Relaxed structures: amorphous Si82Ge12Al6 oxide

A learned potential made each cell by melting and quenching, and DFT then relaxed it at 0 K.

A cell of the glass, with its volume free (Al2Ge4O67Si28), relaxed in r2SCAN+rVV10:
101
Lattice="11.5671 0 0 0 11.5671 0 0 0 11.5671" pbc="T T T"
O 3.599 0.945 0.319
O 6.136 5.688 0.298
Si 7.203 4.518 0.37
O 1.191 0.308 0.632
O 0.803 8.608 0.622
O 0.728 2.841 0.735
O 11.019 5.313 0.744
Al 4.735 4.706 0.767
Si 6.469 1.753 0.866
O 6.033 3.354 0.916
O 10.339 0.914 1.136
O 4.548 10.219 1.135
Si 5.448 8.873 1.174
O 8.464 4.678 1.328
Si 0.296 1.42 1.371
O 7.972 1.81 1.382
O 4.424 7.678 1.53
Si 4.202 0.156 1.593
O 5.581 0.944 1.929
Si 9.913 5.086 1.927
Si 9.054 0.873 2.112
O 4.096 5.15 2.281
Ge 1.133 8.251 2.308
O 6.603 9.038 2.297
O 8.468 10.95 2.259
O 2.036 6.774 2.422
Si 3.659 6.658 2.556
O 9.66 6.459 2.712
O 3.299 0.182 2.945
O 10.427 3.911 2.899
O 0.414 1.704 2.979
O 2.196 9.448 2.959
Si 7.696 9.849 3.156
O 11.341 8.297 3.4
O 9.452 1.54 3.539
Si 10.748 2.534 3.679
O 8.772 8.786 3.694
Si 9.905 7.641 3.779
Si 2.996 10.454 3.893
O 4.074 7.076 4.068
O 4.456 9.887 4.358
O 6.95 10.664 4.365
O 6 5.083 5.125
O 11.06 2.893 5.205
Si 5.608 10.598 5.25
O 9.821 7.022 5.282
O 2.187 10.737 5.265
Ge 4.648 6.184 5.41
O 4.918 0.378 5.913
O 0.12 0.505 6.058
O 3.433 5.291 6.277
Si 11.044 1.935 6.516
O 7.246 3.055 6.46
Si 6.723 4.599 6.515
O 5.167 7.396 6.548
O 7.741 8.13 6.458
Si 1.429 11.321 6.549
Si 8.853 6.959 6.583
O 8.009 5.578 6.733
O 5.934 9.884 6.674
O 9.496 1.591 6.848
Si 6.288 8.364 7.124
O 2.549 0.796 7.307
Si 8.263 2.362 7.527
Ge 4.205 11.538 7.479
O 0.383 2.534 7.676
Si 3.922 4.713 7.735
O 5.579 4.71 7.693
O 1.085 10.299 7.762
O 9.739 7.251 7.909
O 3.318 3.264 7.984
O 3.606 9.942 7.979
O 8.906 3.617 8.312
Al 1.954 2.306 8.354
O 7.533 1.336 8.533
O 6.323 8.254 8.727
O 5.056 0.586 8.84
O 3.321 5.7 8.894
Si 2.222 9.88 8.874
Si 6.549 0.501 9.492
Si 9.645 7.245 9.529
O 1.775 8.507 9.54
O 7.114 10.562 9.68
Si 9.029 4.151 9.802
O 9.196 5.746 9.938
O 1.882 1.757 9.976
O 1.165 4.459 9.96
Si 7.056 8.961 9.985
O 8.558 8.33 10.082
O 2.454 10.842 10.139
O 11.082 7.504 10.2
Si 2.566 5.283 10.266
O 10.23 3.342 10.508
O 7.639 3.816 10.558
Si 0.996 7.802 10.778
Si 2.267 0.621 11.004
O 6.394 1.164 10.951
O 1.98 6.557 11.088
O 3.543 4.409 11.168
Ge 0.068 4.03 11.252
O 6.185 8.696 11.313

A cell of the glass, with its volume free (Al2Ge4O67Si28), relaxed in r2SCAN+rVV10:
101
Lattice="11.5414 0 0 0 11.5414 0 0 0 11.5414" pbc="T T T"
O 2.627 1.52 0.07
Si 5.597 4.461 0.097
Si 8.534 4.764 0.533
O 4.867 0.231 0.688
Al 11.087 6.079 0.74
O 2.324 8.582 0.771
O 5.472 3.085 0.95
O 6.636 9.809 1.012
O 9.097 3.314 1.093
O 4.853 5.585 1.05
Si 3.448 0.75 1.244
Ge 10.806 2.994 1.184
Si 1.584 9.993 1.156
O 0.006 4.563 1.83
O 8.082 5.732 1.799
O 2.619 11.039 1.838
O 10.372 7.084 1.947
O 0.285 9.79 2.084
O 2.385 5.333 2.239
O 11.183 1.735 2.303
Si 3.987 5.47 2.431
O 3.822 1.745 2.465
Si 5.056 2.786 2.495
Si 8.894 6.944 2.5
O 8.165 8.365 2.535
Si 6.985 9.463 2.537
Si 1.104 4.881 3.117
O 4.559 4.157 3.202
O 6.338 2.235 3.292
O 5.734 8.786 3.287
O 7.328 10.842 3.329
O 4.123 6.767 3.357
O 8.979 2.077 3.61
Si 11.337 9.999 3.624
Si 10.405 1.342 3.682
O 10.299 11.272 3.748
O 1.495 3.561 3.953
O 0.434 5.978 4.043
O 9.052 6.351 4.091
Si 5.266 7.529 4.173
O 10.721 8.672 4.241
Si 7.58 2.461 4.297
O 6.464 6.454 4.392
O 1.135 10.456 4.401
O 7.629 4.039 4.719
Al 10.771 7.021 4.714
O 11.225 1.989 4.922
Si 7.74 5.639 4.937
Ge 6.939 11.182 5.004
O 2.225 1.249 5.071
Si 1.209 2.519 5.163
O 5.243 11.002 5.361
O 7.384 1.293 5.45
O 4.638 8.118 5.539
Si 1.736 11.325 5.6
O 7.677 9.864 5.888
Ge 4.419 9.709 6.209
O 2.826 10.376 6.291
O 10.468 6.85 6.395
O 7.978 6.001 6.466
O 1.381 3.216 6.612
O 0.614 0.169 6.697
O 9.963 10.324 7.04
Si 9.155 6.772 7.301
Si 8.483 9.742 7.293
O 9.429 3.434 7.356
Si 11.011 11.324 7.739
O 8.57 8.208 7.756
O 4.739 9.421 7.894
Si 1.455 3.668 8.153
O 10.193 1.056 8.291
O 2.685 4.717 8.401
O 7.713 10.601 8.417
Si 9.123 2.241 8.459
O 7.626 1.676 8.605
Si 10.037 4.389 8.607
O 0.1 4.455 8.56
O 9.419 5.866 8.618
O 5.347 0.284 8.697
O 0.193 10.594 8.956
Si 6.933 0.303 9.09
Si 4.437 10.504 9.059
O 1.67 2.41 9.201
O 2.877 10.9 9.242
O 9.495 3.269 9.705
O 1.703 8.613 9.755
Si 1.499 10.212 9.78
Ge 3.241 5.053 10.028
O 4.862 4.44 10.199
O 5.039 9.89 10.443
O 3.266 6.713 10.517
O 7.008 0.104 10.701
Si 1.706 2.592 10.831
Si 2.013 7.627 11.008
O 2.279 4.084 11.139
O 0.158 2.549 11.324
O 7.156 4.649 11.263
O 9.797 5.423 11.346
O 0.785 6.678 11.331
O 1.145 10.668 11.291
Si 5.895 10.774 11.513

A cell of the glass, with its volume free (Al2Ge4O67Si28), relaxed in r2SCAN+rVV10:
101
Lattice="11.4048 0 0 0 11.4048 0 0 0 11.4048" pbc="T T T"
Si 5.123 0.786 0.136
O 1.316 5.68 0.432
O 8.569 9.976 0.508
O 5.905 7.727 0.575
Ge 2.911 6.301 0.733
O 10.912 8.711 0.68
O 0.126 11.31 0.69
Si 0.369 4.481 0.933
O 8.538 7.367 0.859
Si 9.375 8.747 1.193
O 3.979 5.043 1.316
Si 7.065 7.043 1.499
O 6.63 5.482 1.614
O 4.981 0.883 1.741
O 10.546 5.174 1.745
O 2.903 7.684 1.771
O 1.171 3.565 2.022
Si 0.748 0.01 2.22
O 2.11 0.935 2.254
Si 5.229 5.068 2.331
O 1.181 9.944 2.574
Al 1.679 8.354 2.803
O 9.375 8.931 2.811
Ge 3.711 0.637 2.883
O 5.32 3.62 3.043
O 0.417 7.257 2.959
O 7.182 7.61 3.043
Si 10.893 5.997 3.122
O 11.062 0.567 3.32
O 4.916 6.167 3.489
O 3.919 10.405 3.453
Si 1.366 3.78 3.632
O 9.496 6.456 3.803
Si 8.627 7.841 3.766
O 9.598 2.654 4.021
O 2.913 3.996 4.037
O 0.356 4.979 4.062
O 4.066 1.636 4.271
Si 4.333 3.23 4.278
Si 10.884 1.722 4.445
O 0.889 2.496 4.468
O 7.702 4.528 4.703
O 2.207 8.827 4.663
Si 3.717 9.624 4.828
Si 4.719 6.825 4.932
O 4.782 8.439 4.918
Si 8.806 3.439 5.194
O 8.511 8.351 5.304
O 3.256 6.348 5.453
O 11.08 8.528 5.549
O 5.043 3.714 5.668
Ge 6.464 4.739 5.95
O 5.904 6.374 5.947
O 10.599 1.404 6.018
Si 1.173 8.833 5.999
O 7.886 2.385 6.098
O 3.675 10.54 6.148
O 9.971 4.104 6.157
Si 9.707 8.248 6.396
O 1.146 5.271 6.707
O 1.201 10.28 6.662
Si 2.423 6.284 6.835
O 9.871 6.76 7.001
O 2.16 1.225 7.096
Ge 10.815 5.319 7.076
O 1.771 7.765 7.056
Si 2.519 11.085 7.191
O 7.298 4.436 7.471
Si 10.485 1.667 7.614
O 9.501 9.286 7.609
Si 7.71 2.846 7.676
O 3.493 5.91 7.965
O 10.637 0.2 8.176
O 9.175 2.419 8.24
Al 2.333 2.456 8.296
O 0.292 2.498 8.4
O 3.975 2.169 8.654
O 6.564 2.298 8.65
O 2.878 10.586 8.684
O 10.835 4.953 8.791
Si 9.851 10.361 8.768
O 1.979 3.877 9.289
Si 4.364 5.873 9.336
Si 5.203 2.822 9.417
O 5.594 6.947 9.351
Si 0.38 3.834 9.467
O 5.056 4.431 9.5
O 8.522 10.955 9.474
O 10.888 9.783 9.842
O 6.951 9.042 10.006
Si 3.192 10.182 10.219
O 4.328 9.057 10.309
Si 5.665 8.166 10.414
O 3.406 6.469 10.487
Si 7.606 10.36 10.664
O 5.29 2.27 10.939
O 1.834 9.65 10.936
O 3.767 0.087 10.98
O 11.324 3.635 11.012
Si 0.261 9.897 11.249
O 6.452 11.352 11.162

A cell of the glass, with its volume free (Al2Ge4O65Si27), relaxed in r2SCAN+rVV10:
98
Lattice="11.2021 0 0 0 11.2021 0 0 0 11.2021" pbc="T T T"
O 10.553 6.916 0.215
Si 5.514 3.485 0.343
O 1.72 4.672 0.286
Si 0.338 9.986 0.256
O 2.178 2.08 0.48
O 6.696 2.433 0.562
O 5.156 9.005 0.69
O 6.027 4.959 0.783
O 3.028 6.991 0.762
O 11.191 0.216 0.86
O 8.83 1.106 0.974
Si 6.509 9.814 1.049
Si 10.36 1.622 1.069
O 0.653 8.85 1.344
O 4.291 3.251 1.375
Si 7.337 1.395 1.59
O 6.372 0.094 1.662
Si 11.056 7.477 1.695
Ge 4.153 7.953 1.687
Si 2.948 2.543 1.853
O 7.699 6.359 2.102
O 7.39 8.978 2.099
Si 6.245 5.651 2.232
O 9.74 7.975 2.443
O 10.577 2.391 2.47
O 5.132 6.793 2.548
O 1.866 3.488 2.627
O 0.661 6.446 2.637
Si 8.179 7.747 2.751
O 3.363 9.051 2.764
O 3.286 1.411 2.948
O 7.499 2 3.043
Si 0.539 2.981 3.434
O 6.241 4.616 3.467
O 0.088 4.328 4.211
Si 0.617 5.88 4.2
O 0.977 1.671 4.288
Si 3.614 9.512 4.325
Si 2.537 1.2 4.398
O 8.083 7.674 4.352
Si 7.638 1.712 4.633
O 5.156 9.661 4.675
O 2.742 10.847 4.661
O 9.032 0.877 4.852
Si 6.489 4.281 5.038
O 2.066 5.939 4.957
O 10.767 6.776 5.011
O 10.186 9.518 5.114
O 6.388 0.929 5.227
O 7.717 3.241 5.222
O 2.881 8.387 5.203
Ge 9.5 7.917 5.348
O 3.019 2.195 5.584
O 5.163 3.595 5.646
Si 9.249 10.722 5.73
Al 6.175 10.494 5.825
O 6.723 5.659 5.857
O 7.841 9.985 5.934
Si 2.824 7.003 5.963
O 4.31 6.571 6.458
Si 4.145 2.782 6.573
Si 5.799 6.275 7.037
O 9.056 7.452 6.96
O 10.069 11.201 7.054
O 1.898 7.243 7.268
O 4.683 1.548 7.437
O 5.437 10.335 7.431
O 2.748 10.678 7.529
O 3.603 3.822 7.732
O 6.549 7.556 7.709
O 10.351 2.538 7.814
O 0.16 5.375 7.904
Si 4.276 0.068 7.959
Si 8.055 7.956 8.109
Al 0.272 3.73 8.224
O 5.737 5.187 8.235
Si 10.395 0.995 8.253
Si 0.889 6.728 8.381
O 8.278 9.54 8.399
O 10.978 7.841 8.817
O 0.626 0.685 8.945
Si 4.527 4.405 8.951
Ge 2.105 10.988 9.147
O 1.461 3.291 9.347
O 9.267 0.72 9.452
O 3.778 0.258 9.561
O 8.57 7.335 9.584
O 1.617 6.633 9.802
Ge 8.619 10.382 9.846
O 5.121 3.309 9.985
O 3.799 5.43 9.953
Si 10.042 7.726 10.117
O 1.55 9.899 10.408
O 10.063 9.401 10.656
O 7.288 10.061 10.842
Si 1.259 3.201 10.925
Si 2.568 5.914 10.854
O 10.904 2.721 11.183
